Relaxed structures from a DFT study of RuCp2 adsorbed on Si(100)-(2×1), with one NH2 and one H on each dimer, and every NH2 on the same side of the row

They can include metastable forms and reference structures, such as a clean host or a free molecule. Learned potentials proposed many of the starting structures, and made any amorphous part.

A slab (C10H38N4RuSi56), relaxed in r2SCAN+rVV10 with the first 32 atoms held:
109
Lattice="10.8715 0 0 0 10.8715 0 0 0 32" pbc="T T F"
H 0.806 0.806 5.006
H 6.239 0.804 5
H 1.912 1.912 5.006
H 7.35 1.914 5
H 3.524 3.524 5.006
H 8.957 3.522 5
H 4.63 4.63 5.006
H 10.068 4.632 5
H 0.804 6.239 5
H 6.242 6.242 5.006
H 7.348 7.348 5.006
H 1.914 7.35 5
H 3.522 8.957 5
H 8.959 8.959 5.006
H 4.632 10.068 5
H 10.066 10.066 5.006
Si 0 0 5.928
Si 5.436 0 5.928
Si 2.718 2.718 5.928
Si 8.154 2.718 5.928
Si 0 5.436 5.928
Si 5.436 5.436 5.928
Si 2.718 8.154 5.928
Si 8.154 8.154 5.928
Si 4.077 1.359 7.287
Si 9.513 1.359 7.287
Si 1.359 4.077 7.287
Si 6.795 4.077 7.287
Si 4.077 6.795 7.287
Si 9.513 6.795 7.287
Si 1.359 9.513 7.287
Si 6.795 9.513 7.287
Si 8.129 0.022 8.647
Si 5.457 2.69 8.64
Si 10.849 2.742 8.644
Si 8.177 5.421 8.644
Si 2.694 5.459 8.644
Si 0.015 8.131 8.644
Si 5.414 8.178 8.647
Si 2.746 10.851 8.64
Si 1.37 1.363 9.913
Si 4.073 4.066 9.913
Si 6.802 6.805 9.927
Si 9.502 9.506 9.927
Si 6.788 1.355 10.084
Si 9.513 4.085 10.079
Si 1.351 6.794 10.079
Si 4.08 9.52 10.084
Si 2.715 2.721 11.249
Si 5.452 5.41 11.213
Si 0.025 10.855 11.213
Si 8.145 8.162 11.276
Si 8.154 2.719 11.465
Si 0.004 5.433 11.488
Si 2.717 8.153 11.466
Si 5.437 10.87 11.501
Si 9.603 1.28 12.662
Si 4 1.435 12.74
Si 1.431 4.005 12.748
Si 6.732 4.146 12.727
Si 4.156 6.704 12.662
Si 9.444 6.863 12.742
Si 1.289 9.575 12.728
Si 6.856 9.45 12.785
Si 2.203 0.502 13.946
Si 0.481 2.192 13.95
Si 4.933 3.232 13.946
Si 3.243 4.954 13.95
Si 7.629 5.957 13.938
Si 10.349 8.679 13.939
Si 5.871 7.648 13.959
Si 8.657 10.437 13.958
H 7.997 5.565 15.34
H 10.741 8.31 15.341
H 2.558 0.142 15.356
H 5.293 2.877 15.356
N 8.267 0.283 15.479
N 5.154 8.033 15.48
N 10.805 2.462 15.598
N 2.974 5.503 15.597
H 10.142 3.217 15.722
H 2.216 6.164 15.722
H 8.985 0.888 15.864
H 4.544 7.317 15.86
H 5.361 0.028 16.058
H 5.678 8.494 16.217
H 7.798 10.633 16.211
H 0.654 2.543 16.303
H 2.898 4.784 16.304
H 8.098 8.224 16.456
C 5.333 0.075 17.137
C 7.963 8.352 17.521
H 6.847 1.65 17.603
H 3.767 9.441 17.659
C 6.117 0.94 17.959
H 6.383 6.844 18.008
H 9.46 9.936 18.027
C 4.483 10.177 17.988
C 7.063 7.611 18.347
C 8.694 9.251 18.357
Ru 6.566 9.737 18.494
C 5.75 0.707 19.32
C 4.74 10.568 19.337
C 7.24 8.05 19.694
C 8.248 9.063 19.7
H 6.163 1.207 20.182
H 4.255 10.171 20.216
H 6.707 7.681 20.556
H 8.608 9.594 20.568

A slab (C10H38N4RuSi56), relaxed in r2SCAN+rVV10 with the first 32 atoms held:
109
Lattice="10.8715 0 0 0 10.8715 0 0 0 32" pbc="T T F"
H 0.806 0.806 5.006
H 6.239 0.804 5
H 1.912 1.912 5.006
H 7.35 1.914 5
H 3.524 3.524 5.006
H 8.957 3.522 5
H 4.63 4.63 5.006
H 10.068 4.632 5
H 0.804 6.239 5
H 6.242 6.242 5.006
H 7.348 7.348 5.006
H 1.914 7.35 5
H 3.522 8.957 5
H 8.959 8.959 5.006
H 4.632 10.068 5
H 10.066 10.066 5.006
Si 0 0 5.928
Si 5.436 0 5.928
Si 2.718 2.718 5.928
Si 8.154 2.718 5.928
Si 0 5.436 5.928
Si 5.436 5.436 5.928
Si 2.718 8.154 5.928
Si 8.154 8.154 5.928
Si 4.077 1.359 7.287
Si 9.513 1.359 7.287
Si 1.359 4.077 7.287
Si 6.795 4.077 7.287
Si 4.077 6.795 7.287
Si 9.513 6.795 7.287
Si 1.359 9.513 7.287
Si 6.795 9.513 7.287
Si 8.132 0.022 8.643
Si 5.455 2.698 8.645
Si 10.849 2.742 8.642
Si 8.177 5.415 8.645
Si 2.694 5.459 8.643
Si 0.024 8.129 8.644
Si 5.414 8.177 8.642
Si 2.741 10.85 8.644
Si 1.362 1.365 9.918
Si 4.072 4.08 9.924
Si 6.793 6.796 9.921
Si 9.514 9.51 9.918
Si 6.795 1.359 10.078
Si 9.517 4.079 10.081
Si 1.359 6.791 10.085
Si 4.077 9.509 10.08
Si 2.714 2.724 11.247
Si 5.433 5.439 11.24
Si 8.158 8.15 11.239
Si 0.008 10.869 11.228
Si 8.163 2.712 11.471
Si 0.01 5.425 11.491
Si 2.728 8.142 11.481
Si 5.443 10.863 11.474
Si 9.609 1.295 12.715
Si 4.01 1.424 12.713
Si 6.731 4.145 12.71
Si 4.167 6.731 12.746
Si 9.444 6.861 12.726
Si 6.888 9.452 12.729
Si 1.295 9.581 12.713
Si 1.45 4.014 12.762
Si 2.217 0.503 13.928
Si 4.945 3.211 13.922
Si 7.643 5.936 13.932
Si 10.366 8.668 13.921
Si 0.517 2.219 13.978
Si 3.265 4.938 13.992
Si 5.966 7.675 13.973
Si 8.683 10.394 13.959
H 2.608 0.133 15.325
H 5.323 2.834 15.324
H 8.003 5.541 15.33
H 10.752 8.311 15.32
N 8.399 0.016 15.612
N 0.181 2.63 15.637
N 5.691 8.164 15.626
H 7.909 0.895 15.73
N 3.047 5.348 15.67
H 10.578 3.506 15.813
H 10.702 5.807 15.843
H 5.179 9.029 15.758
H 2.364 6.054 15.927
H 2.482 8.373 15.974
H 10.602 1.902 16.18
H 5.277 7.457 16.222
H 7.965 10.193 16.208
H 2.926 4.558 16.291
C 10.543 5.931 16.906
H 8.979 7.532 16.975
C 2.286 8.474 17.032
H 0.702 10.056 17.084
C 9.631 6.854 17.504
C 1.348 9.377 17.62
H 1.051 4.421 17.825
C 0.326 5.211 17.954
H 3.681 6.989 17.967
Ru 0.79 7.335 18.141
C 2.929 7.755 18.088
C 9.726 6.708 18.921
C 1.413 9.218 19.038
C 10.692 5.694 19.2
C 2.39 8.216 19.327
H 9.163 7.266 19.653
H 0.827 9.761 19.764
H 0.116 5.349 20.179
H 2.672 7.869 20.309

A slab (C10H38N4RuSi56), relaxed in r2SCAN+rVV10 with the first 32 atoms held:
109
Lattice="10.8715 0 0 0 10.8715 0 0 0 32" pbc="T T F"
H 0.806 0.806 5.006
H 6.239 0.804 5
H 1.912 1.912 5.006
H 7.35 1.914 5
H 3.524 3.524 5.006
H 8.957 3.522 5
H 4.63 4.63 5.006
H 10.068 4.632 5
H 0.804 6.239 5
H 6.242 6.242 5.006
H 7.348 7.348 5.006
H 1.914 7.35 5
H 3.522 8.957 5
H 8.959 8.959 5.006
H 4.632 10.068 5
H 10.066 10.066 5.006
Si 0 0 5.928
Si 5.436 0 5.928
Si 2.718 2.718 5.928
Si 8.154 2.718 5.928
Si 0 5.436 5.928
Si 5.436 5.436 5.928
Si 2.718 8.154 5.928
Si 8.154 8.154 5.928
Si 4.077 1.359 7.287
Si 9.513 1.359 7.287
Si 1.359 4.077 7.287
Si 6.795 4.077 7.287
Si 4.077 6.795 7.287
Si 9.513 6.795 7.287
Si 1.359 9.513 7.287
Si 6.795 9.513 7.287
Si 8.13 0.022 8.646
Si 5.459 2.69 8.64
Si 10.849 2.743 8.645
Si 8.177 5.42 8.644
Si 2.694 5.459 8.643
Si 0.016 8.132 8.644
Si 5.414 8.178 8.647
Si 2.746 10.849 8.64
Si 1.369 1.361 9.912
Si 4.076 4.069 9.911
Si 6.802 6.804 9.927
Si 9.504 9.509 9.928
Si 6.79 1.355 10.084
Si 9.512 4.085 10.081
Si 1.355 6.798 10.078
Si 4.082 9.52 10.086
Si 2.723 2.716 11.241
Si 5.45 5.415 11.216
Si 0.021 10.861 11.219
Si 8.146 8.164 11.273
Si 8.157 2.714 11.468
Si 0.004 5.439 11.484
Si 2.718 8.154 11.47
Si 5.443 10.868 11.501
Si 9.619 1.296 12.68
Si 4.004 1.433 12.737
Si 1.446 4.014 12.727
Si 6.732 4.146 12.723
Si 4.161 6.71 12.675
Si 9.445 6.868 12.743
Si 1.295 9.587 12.729
Si 6.869 9.455 12.785
Si 4.93 3.234 13.943
Si 7.632 5.954 13.935
Si 10.364 8.677 13.947
Si 2.205 0.513 13.95
Si 0.51 2.236 13.958
Si 3.24 4.961 13.955
Si 5.885 7.653 13.962
Si 8.692 10.431 13.964
H 5.308 2.866 15.347
H 8.002 5.56 15.336
H 10.753 8.308 15.348
H 2.573 0.14 15.352
N 5.197 8.037 15.501
N 8.462 0.224 15.558
H 8.08 1.162 15.565
N 0.159 2.729 15.594
N 2.933 5.507 15.592
H 10.56 3.619 15.701
H 2.293 6.29 15.665
H 4.615 7.308 15.902
H 5.5 0.045 16.207
H 10.564 2.035 16.165
H 2.625 4.786 16.235
H 5.752 8.485 16.224
H 7.994 10.549 16.276
H 8.192 8.153 16.397
C 5.501 0.03 17.288
C 8.1 8.249 17.47
H 3.935 9.376 17.745
H 7.032 1.574 17.838
H 6.526 6.737 17.966
H 9.627 9.806 17.968
C 6.305 0.839 18.148
C 4.663 10.086 18.107
C 7.226 7.486 18.304
C 8.873 9.111 18.306
Ru 6.754 9.608 18.545
C 5.961 0.525 19.498
C 4.946 10.392 19.472
C 7.461 7.876 19.657
C 8.478 8.88 19.658
H 4.475 9.944 20.333
H 6.392 0.971 20.381
H 6.958 7.482 20.526
H 8.878 9.377 20.529

A slab (C10H38N4RuSi56), relaxed in r2SCAN+rVV10 with the first 32 atoms held:
109
Lattice="10.8715 0 0 0 10.8715 0 0 0 32" pbc="T T F"
H 0.806 0.806 5.006
H 6.239 0.804 5
H 1.912 1.912 5.006
H 7.35 1.914 5
H 3.524 3.524 5.006
H 8.957 3.522 5
H 4.63 4.63 5.006
H 10.068 4.632 5
H 0.804 6.239 5
H 6.242 6.242 5.006
H 7.348 7.348 5.006
H 1.914 7.35 5
H 3.522 8.957 5
H 8.959 8.959 5.006
H 4.632 10.068 5
H 10.066 10.066 5.006
Si 0 0 5.928
Si 5.436 0 5.928
Si 2.718 2.718 5.928
Si 8.154 2.718 5.928
Si 0 5.436 5.928
Si 5.436 5.436 5.928
Si 2.718 8.154 5.928
Si 8.154 8.154 5.928
Si 4.077 1.359 7.287
Si 9.513 1.359 7.287
Si 1.359 4.077 7.287
Si 6.795 4.077 7.287
Si 4.077 6.795 7.287
Si 9.513 6.795 7.287
Si 1.359 9.513 7.287
Si 6.795 9.513 7.287
Si 8.131 0.025 8.645
Si 5.458 2.702 8.644
Si 10.848 2.741 8.643
Si 8.169 5.415 8.644
Si 2.696 5.461 8.647
Si 0.028 8.131 8.64
Si 5.412 8.176 8.646
Si 2.741 10.843 8.639
Si 1.357 1.35 9.91
Si 4.083 4.086 9.927
Si 6.785 6.79 9.929
Si 9.521 9.514 9.912
Si 6.793 1.366 10.081
Si 9.507 4.079 10.078
Si 1.362 6.802 10.086
Si 4.071 9.509 10.084
Si 2.732 2.695 11.215
Si 8.174 8.142 11.22
Si 0.004 10.869 11.24
Si 5.426 5.446 11.273
Si 8.155 2.721 11.484
Si 10.87 5.436 11.47
Si 2.724 8.15 11.501
Si 5.438 10.868 11.469
Si 9.597 1.295 12.726
Si 4.012 1.428 12.725
Si 1.441 3.99 12.671
Si 6.725 4.149 12.744
Si 9.447 6.867 12.731
Si 6.899 9.448 12.681
Si 1.284 9.586 12.738
Si 4.149 6.736 12.785
Si 2.21 0.516 13.943
Si 4.912 3.237 13.936
Si 7.643 5.957 13.948
Si 0.519 2.243 13.953
Si 3.162 4.935 13.959
Si 5.972 7.711 13.966
Si 10.357 8.665 13.95
Si 8.663 10.388 13.958
H 2.586 0.151 15.348
H 5.28 2.846 15.338
H 8.029 5.588 15.351
H 10.723 8.293 15.353
N 2.463 5.318 15.491
N 8.314 0.011 15.594
N 0.211 2.789 15.59
N 5.739 8.375 15.56
H 5.383 9.322 15.567
H 7.836 0.896 15.703
H 10.442 3.573 15.66
H 1.884 4.588 15.894
H 2.771 8.227 16.099
H 10.772 2.07 16.232
H 3.001 5.785 16.214
H 7.86 10.185 16.173
H 5.249 7.839 16.271
H 5.433 5.457 16.481
C 2.718 8.236 17.178
C 5.292 5.58 17.546
H 1.126 6.726 17.59
H 4.225 9.789 17.769
H 3.692 4.085 18.007
C 1.837 7.442 17.972
H 6.799 7.147 18.076
C 3.481 9.063 18.059
C 4.378 4.841 18.358
C 6.028 6.462 18.396
Ru 3.903 6.969 18.523
C 2.054 7.778 19.342
C 3.07 8.78 19.397
C 4.552 5.264 19.71
C 5.57 6.266 19.733
H 1.539 7.35 20.189
H 3.458 9.244 20.29
H 4.008 4.892 20.565
H 5.931 6.783 20.609

A slab (H28N4Si56), relaxed in r2SCAN+rVV10 with the first 32 atoms held:
88
Lattice="10.8715 0 0 0 10.8715 0 0 0 28" pbc="T T F"
H 0.806 0.806 5.006
H 6.239 0.804 5
H 1.912 1.912 5.006
H 7.35 1.914 5
H 3.524 3.524 5.006
H 8.957 3.522 5
H 4.63 4.63 5.006
H 10.068 4.632 5
H 0.804 6.239 5
H 6.242 6.242 5.006
H 7.348 7.348 5.006
H 1.914 7.35 5
H 3.522 8.957 5
H 8.959 8.959 5.006
H 4.632 10.068 5
H 10.066 10.066 5.006
Si 0 0 5.928
Si 5.436 0 5.928
Si 2.718 2.718 5.928
Si 8.154 2.718 5.928
Si 0 5.436 5.928
Si 5.436 5.436 5.928
Si 2.718 8.154 5.928
Si 8.154 8.154 5.928
Si 4.077 1.359 7.287
Si 9.513 1.359 7.287
Si 1.359 4.077 7.287
Si 6.795 4.077 7.287
Si 4.077 6.795 7.287
Si 9.513 6.795 7.287
Si 1.359 9.513 7.287
Si 6.795 9.513 7.287
Si 8.129 0.022 8.645
Si 5.456 2.692 8.642
Si 10.849 2.742 8.643
Si 8.178 5.418 8.644
Si 2.695 5.459 8.643
Si 0.018 8.13 8.644
Si 5.414 8.178 8.645
Si 2.744 10.852 8.642
Si 1.366 1.364 9.918
Si 4.072 4.07 9.917
Si 6.8 6.803 9.924
Si 9.505 9.507 9.924
Si 6.788 1.355 10.083
Si 9.514 4.081 10.079
Si 1.355 6.793 10.079
Si 4.081 9.519 10.083
Si 5.451 5.417 11.22
Si 0.019 10.857 11.22
Si 2.714 2.723 11.251
Si 8.149 8.159 11.264
Si 5.437 -0.001 11.499
Si 8.154 2.716 11.467
Si 0.008 5.428 11.485
Si 2.721 8.153 11.467
Si 9.596 1.277 12.679
Si 4.001 1.435 12.738
Si 6.732 4.144 12.726
Si 4.159 6.712 12.679
Si 9.448 6.86 12.729
Si 1.292 9.576 12.726
Si 1.431 4.005 12.755
Si 6.862 9.446 12.771
Si 2.206 0.503 13.945
Si 4.934 3.23 13.945
Si 7.64 5.952 13.93
Si 10.356 8.668 13.93
Si 0.48 2.189 13.955
Si 3.247 4.956 13.956
Si 5.895 7.647 13.961
Si 8.66 10.413 13.961
H 8.012 5.567 15.332
H 10.74 8.295 15.332
H 2.566 0.14 15.352
H 5.296 2.871 15.352
N 8.248 0.195 15.513
N 5.242 8.059 15.513
N 10.794 2.442 15.6
N 2.995 5.513 15.6
H 10.093 3.162 15.724
H 2.273 6.213 15.725
H 8.957 0.788 15.931
H 4.648 7.35 15.931
H 5.831 8.486 16.213
H 7.818 10.479 16.211
H 0.632 2.55 16.313
H 2.888 4.803 16.313
